Relaxed structures: Pnma YAlO3(001) on Pnma GdGaO3(001)

1 cell of YAlO3(001) on 1 of GdGaO3(001), with [100] along [100]; the film is strained by +4.2% and +3.0% in the plane and −2.3% along its normal. The learned potential PET-MAD placed the film on the substrate, for up to three pairs of terminations. DFT then relaxed up to 6 Å on each side of the interface, with the rest of the substrate held and the rest of the film rigid, and the same atoms of each slab alone.

The interface (14 Al, 14 Ga, 14 Gd, 84 O and 14 Y atoms), relaxed in r2SCAN+rVV10:
140
Lattice="5.5285 0 0 0 7.5784 0 0 0 50.4" pbc="T T F"
O 1.831 0.176 7.616
O 1.833 3.613 7.613
O 0.12 5.685 8.031
Gd 2.924 1.897 8.386
Gd 2.43 5.685 8.421
Ga 0.165 3.82 8.517
Ga 0.165 7.55 8.52
O 5.217 1.896 8.7
O 3.902 4.176 9.467
O 3.904 7.19 9.467
O 1.075 4.144 10.177
O 1.078 7.218 10.175
O 2.538 1.894 10.53
Gd 5.154 5.683 10.954
Ga 2.778 3.797 11.076
Ga 2.779 7.571 11.075
Gd 0.343 1.895 11.186
O 2.974 5.684 11.637
O 4.409 0.439 12.131
O 4.408 3.35 12.132
O 1.659 0.392 12.667
O 1.659 3.397 12.667
O 0.166 5.684 13.187
Gd 3.112 1.895 13.626
Ga 0 0 13.714
Ga 0 3.789 13.714
Gd 2.416 5.684 13.803
O 5.362 1.895 14.242
O 3.869 4.181 14.762
O 3.869 7.186 14.762
O 1.105 4.181 15.309
O 1.105 7.186 15.309
O 2.598 1.895 15.829
Gd 5.181 5.684 16.269
Ga 2.764 0 16.357
Gd 0.348 1.895 16.445
Ga 2.764 3.789 16.357
O 2.93 5.684 16.884
O 4.423 0.392 17.404
O 4.423 3.397 17.404
O 1.659 0.392 17.952
O 1.659 3.397 17.952
O 0.166 5.684 18.472
Gd 3.112 1.895 18.911
Ga 0 0 19
Ga 0 3.789 19
Gd 2.416 5.684 19.088
O 5.362 1.895 19.527
O 3.872 4.178 20.049
O 3.872 7.189 20.049
O 1.104 4.178 20.588
O 1.104 7.19 20.588
O 2.604 1.895 21.118
Ga 2.763 0.002 21.636
Ga 2.763 3.787 21.636
Gd 5.178 5.684 21.555
Gd 0.348 1.894 21.728
O 2.92 5.684 22.15
O 4.421 0.387 22.691
O 4.421 3.402 22.691
O 1.653 0.388 23.22
O 1.653 3.401 23.22
O 0.136 5.683 23.785
Gd 3.11 1.894 24.199
Ga 5.527 0.006 24.279
Ga 5.527 3.783 24.279
Gd 2.411 5.683 24.361
O 5.375 1.894 24.8
O 3.839 4.146 25.327
O 3.839 7.221 25.327
O 1.143 7.2 25.85
O 1.143 4.167 25.85
O 2.625 1.894 26.432
Y 5.167 5.683 26.751
Al 2.768 3.797 26.854
Al 2.768 7.57 26.854
Y 0.375 1.894 26.969
O 2.926 5.683 27.306
O 4.426 0.344 27.855
O 4.426 3.444 27.855
O 1.658 0.345 28.366
O 1.658 3.444 28.366
O 0.143 5.683 28.941
Y 3.136 1.894 29.268
Al 0.005 3.792 29.372
Al 0.005 7.574 29.371
Y 2.403 5.683 29.478
O 5.395 1.894 29.794
O 3.884 4.137 30.385
O 3.884 7.23 30.385
O 1.114 4.138 30.883
O 1.114 7.229 30.883
O 2.633 1.895 31.461
Y 5.173 5.683 31.793
Al 2.767 -0.001 31.892
Al 2.766 3.789 31.893
Y 0.361 1.894 31.992
O 2.9 5.683 32.323
O 4.413 0.351 32.912
O 4.411 3.436 32.913
O 1.647 0.352 33.398
O 1.647 3.435 33.397
O 0.137 5.683 33.986
Y 3.125 1.893 34.318
Al 0.003 -0.001 34.418
Al 0.002 3.788 34.418
Y 2.409 5.682 34.517
O 5.398 1.894 34.849
O 3.887 4.141 35.437
O 3.886 7.225 35.438
O 1.122 4.14 35.923
O 1.123 7.225 35.922
O 2.633 1.895 36.511
Y 5.173 5.683 36.844
Al 2.767 -0.001 36.942
Al 2.766 3.789 36.943
Y 0.361 1.894 37.042
O 2.9 5.683 37.374
O 4.432 0.361 37.92
O 4.431 3.427 37.92
O 1.637 0.36 38.455
O 1.636 3.428 38.455
O 0.162 5.683 39.062
Y 3.108 1.894 39.355
Al 0.007 0.003 39.468
Al 0.006 3.784 39.468
Y 2.387 5.682 39.614
O 5.363 1.893 39.904
O 3.868 4.071 40.341
O 3.868 7.292 40.341
O 1.135 4.09 41.056
O 1.137 7.273 41.054
O 2.508 1.894 41.76
Al 2.92 3.808 41.884
Al 2.919 7.557 41.882
Y 5.157 5.685 42.014
Y 0.109 1.897 42.092
O 2.877 5.682 42.192
O 4.477 0.166 42.832
O 4.477 3.622 42.834

The strained slab of Pnma YAlO3(001) alone (14 Al, 42 O and 14 Y atoms), relaxed in r2SCAN+rVV10:
70
Lattice="5.5285 0 0 0 7.5784 0 0 0 30.24" pbc="T T F"
O 1.06 3.956 6.712
O 1.06 7.408 6.711
O 2.647 1.893 7.35
Y 5.416 5.683 7.441
Y 0.377 1.894 7.517
Al 2.606 0.014 7.664
Al 2.606 3.772 7.664
O 3.021 5.682 7.789
O 4.394 0.3 8.473
O 4.394 3.485 8.474
O 1.663 0.28 9.203
O 1.663 3.506 9.204
O 0.164 5.682 9.627
Y 3.144 1.893 9.931
Al 5.521 3.793 10.068
Al 5.521 7.571 10.068
Y 2.411 5.682 10.196
O 5.368 1.893 10.466
O 3.889 4.142 11.073
O 3.889 7.222 11.073
O 1.095 4.151 11.612
O 1.095 7.213 11.612
O 2.625 1.893 12.163
Y 5.165 5.681 12.495
Al 2.759 3.788 12.594
Al 2.759 7.576 12.594
Y 0.353 1.892 12.694
O 2.892 5.682 13.025
O 4.405 0.35 13.614
O 4.403 3.435 13.615
O 1.639 0.351 14.1
O 1.639 3.434 14.099
O 0.129 5.682 14.688
Y 3.117 1.892 15.02
Al 5.523 3.787 15.119
Al 5.523 7.577 15.12
Y 2.401 5.681 15.219
O 5.39 1.893 15.55
O 3.879 4.14 16.139
O 3.878 7.223 16.14
O 1.114 4.139 16.625
O 1.116 7.223 16.624
O 2.625 1.893 17.213
Y 5.165 5.681 17.545
Al 2.759 3.788 17.645
Al 2.759 7.576 17.644
Y 0.353 1.892 17.744
O 2.892 5.682 18.075
O 4.424 0.359 18.621
O 4.423 3.426 18.622
O 1.629 0.358 19.156
O 1.629 3.427 19.157
O 0.154 5.682 19.763
Y 3.1 1.892 20.056
Al 5.527 0.002 20.17
Al 5.526 3.783 20.17
Y 2.379 5.68 20.316
O 5.355 1.892 20.605
O 3.86 4.07 21.043
O 3.86 7.291 21.043
O 1.127 4.089 21.757
O 1.129 7.272 21.756
O 2.501 1.893 22.461
Al 2.913 3.806 22.586
Al 2.911 7.556 22.584
Y 5.149 5.684 22.716
Y 0.102 1.896 22.794
O 2.869 5.681 22.893
O 4.469 0.165 23.534
O 4.469 3.621 23.536

The interface (14 Al, 14 Ga, 14 Gd, 84 O and 14 Y atoms), relaxed in r2SCAN+rVV10:
140
Lattice="5.5285 0 0 0 7.5784 0 0 0 50.4" pbc="T T F"
O 1.831 0.176 7.431
O 1.833 3.613 7.427
O 0.12 5.685 7.845
Gd 2.924 1.897 8.201
Gd 2.43 5.685 8.235
Ga 0.165 3.82 8.331
Ga 0.165 7.55 8.334
O 5.217 1.896 8.515
O 3.902 4.176 9.281
O 3.904 7.19 9.281
O 1.075 4.144 9.991
O 1.078 7.218 9.99
O 2.538 1.894 10.344
Gd 5.154 5.683 10.769
Ga 2.778 3.797 10.89
Ga 2.779 7.571 10.889
Gd 0.343 1.895 11
O 2.974 5.684 11.451
O 4.409 0.439 11.945
O 4.408 3.35 11.946
O 1.659 0.392 12.481
O 1.659 3.397 12.481
O 0.166 5.684 13.001
Gd 3.112 1.895 13.44
Ga 0 0 13.528
Ga 0 3.789 13.528
Gd 2.416 5.684 13.617
O 5.362 1.895 14.056
O 3.869 4.181 14.576
O 3.869 7.186 14.576
O 1.105 4.181 15.124
O 1.105 7.186 15.124
O 2.598 1.895 15.644
Gd 5.181 5.684 16.083
Ga 2.764 0 16.171
Ga 2.764 3.789 16.171
Gd 0.348 1.895 16.259
O 2.93 5.684 16.699
O 4.423 0.392 17.219
O 4.423 3.397 17.219
O 1.659 0.392 17.766
O 1.659 3.397 17.766
O 0.166 5.684 18.286
Gd 3.112 1.895 18.725
Ga 0 0 18.814
Ga 0 3.789 18.814
Gd 2.416 5.684 18.902
O 5.362 1.895 19.341
O 3.855 4.141 19.829
O 3.864 7.231 19.854
O 1.096 4.161 20.389
O 1.084 7.201 20.41
O 2.563 1.887 20.97
Gd 5.19 5.657 21.344
Ga 2.742 0.011 21.438
Ga 2.724 3.768 21.415
Gd 0.275 1.859 21.586
O 2.902 5.676 21.8
O 4.366 3.404 22.489
O 4.336 0.324 22.632
O 1.582 0.398 23.074
O 1.488 3.364 23.079
O 0.264 5.628 23.476
Gd 3.049 1.981 23.917
Gd 2.631 5.7 24.005
Ga 0.104 7.461 24.248
Ga 5.426 3.914 24.263
O 3.604 3.988 24.946
O 5.11 1.667 25.023
O 4.347 6.62 25.375
O 1.524 6.684 25.639
O 2.074 1.87 25.931
O 0.536 4.145 26.078
Al 0.373 1.984 26.7
Al 0.177 6.028 26.734
Y 3.251 0.263 26.836
Y 2.692 3.921 26.946
O 0.025 0.266 27.373
O 4.189 2.467 27.778
O 4.152 5.532 27.803
O 1.392 5.57 28.222
O 1.367 2.482 28.317
O 2.861 0.22 29
Y 5.436 4.021 29.2
Al 3.007 5.883 29.325
Al 3.021 2.125 29.358
Y 0.587 0.226 29.471
O 3.15 4.001 29.737
O 4.647 6.239 30.344
O 4.641 1.77 30.353
O 1.876 6.212 30.834
O 1.883 1.784 30.855
O 0.357 4.002 31.419
Y 3.346 0.212 31.751
Al 0.224 2.107 31.85
Y 2.63 4.001 31.95
Al 0.224 5.897 31.851
O 0.09 0.213 32.281
O 4.106 2.459 32.87
O 4.108 5.544 32.871
O 1.343 2.46 33.356
O 1.343 5.543 33.355
O 2.854 0.213 33.945
Y 5.394 4.001 34.276
Al 2.988 2.107 34.376
Al 2.989 5.896 34.376
Y 0.582 0.212 34.475
O 3.121 4.002 34.807
O 4.633 1.754 35.396
O 4.632 6.249 35.395
O 1.867 1.754 35.88
O 1.869 6.248 35.882
O 0.357 4.002 36.469
Y 3.346 0.212 36.802
Al 0.224 2.107 36.9
Al 0.224 5.897 36.901
Y 2.63 4.001 37
O 0.09 0.213 37.332
O 4.128 2.476 37.908
O 4.094 5.551 37.917
O 1.348 5.517 38.382
O 1.345 2.475 38.492
O 2.816 0.293 38.939
Al 3.055 2.092 39.372
Al 2.996 5.938 39.403
Y 0.519 0.182 39.515
Y 5.442 4.06 39.5
O 3.14 3.927 39.947
O 4.641 1.738 40.448
O 4.505 6.231 40.44
O 1.818 6.408 40.713
O 1.783 1.72 41.376
O 0.441 4.139 41.782
Al 0.065 1.762 42.033
Y 2.861 3.655 42.145
Al 0.837 5.895 42.103
Y 3.35 7.523 42.074
O 0.068 7.491 42.472
O 4.144 2.099 42.991
O 2.4 5.683 43.029

The strained slab of Pnma YAlO3(001) alone (14 Al, 42 O and 14 Y atoms), relaxed in r2SCAN+rVV10:
70
Lattice="5.5285 0 0 0 7.5784 0 0 0 30.24" pbc="T T F"
O 1.911 1.914 6.594
O 1.911 6.041 6.594
O 0.323 3.978 7.233
Y 3.084 0.189 7.324
Y 2.594 3.978 7.399
Al 0.365 2.098 7.546
Al 0.365 5.857 7.546
O 5.478 0.188 7.671
O 4.105 2.385 8.356
O 4.105 5.569 8.356
O 1.306 2.363 9.086
O 1.306 5.591 9.086
O 2.806 0.188 9.51
Y 5.354 3.977 9.813
Al 2.977 2.078 9.951
Al 2.977 5.877 9.951
Y 0.559 0.188 10.079
O 3.129 3.977 10.348
O 4.608 1.728 10.956
O 4.608 6.227 10.956
O 1.873 1.72 11.494
O 1.873 6.236 11.494
O 0.342 3.978 12.045
Y 3.331 0.188 12.378
Al 0.208 2.083 12.476
Al 0.209 5.872 12.477
Y 2.614 3.977 12.576
O 0.075 0.189 12.908
O 4.091 2.435 13.497
O 4.093 5.519 13.497
O 1.328 2.436 13.982
O 1.328 5.519 13.982
O 2.839 0.189 14.571
Y 5.378 3.977 14.902
Al 2.973 2.083 15.002
Al 2.973 5.872 15.002
Y 0.567 0.187 15.101
O 3.106 3.978 15.433
O 4.618 1.73 16.022
O 4.616 6.224 16.021
O 1.852 1.73 16.506
O 1.853 6.224 16.508
O 0.342 3.978 17.096
Y 3.331 0.188 17.428
Al 0.208 2.083 17.526
Al 0.209 5.872 17.527
Y 2.614 3.977 17.626
O 0.075 0.189 17.958
O 4.113 2.452 18.534
O 4.079 5.527 18.543
O 1.332 5.493 19.008
O 1.33 2.45 19.118
O 2.8 0.269 19.565
Al 3.039 2.067 19.998
Al 2.98 5.914 20.029
Y 0.504 0.158 20.141
Y 5.427 4.036 20.127
O 3.124 3.902 20.574
O 4.625 1.713 21.074
O 4.489 6.207 21.066
O 1.802 6.384 21.339
O 1.767 1.696 22.002
O 0.426 4.115 22.408
Al 0.05 1.738 22.659
Al 0.821 5.87 22.729
Y 3.335 7.498 22.7
Y 2.846 3.631 22.771
O 0.052 7.467 23.098
O 4.129 2.075 23.617
O 2.384 5.659 23.655
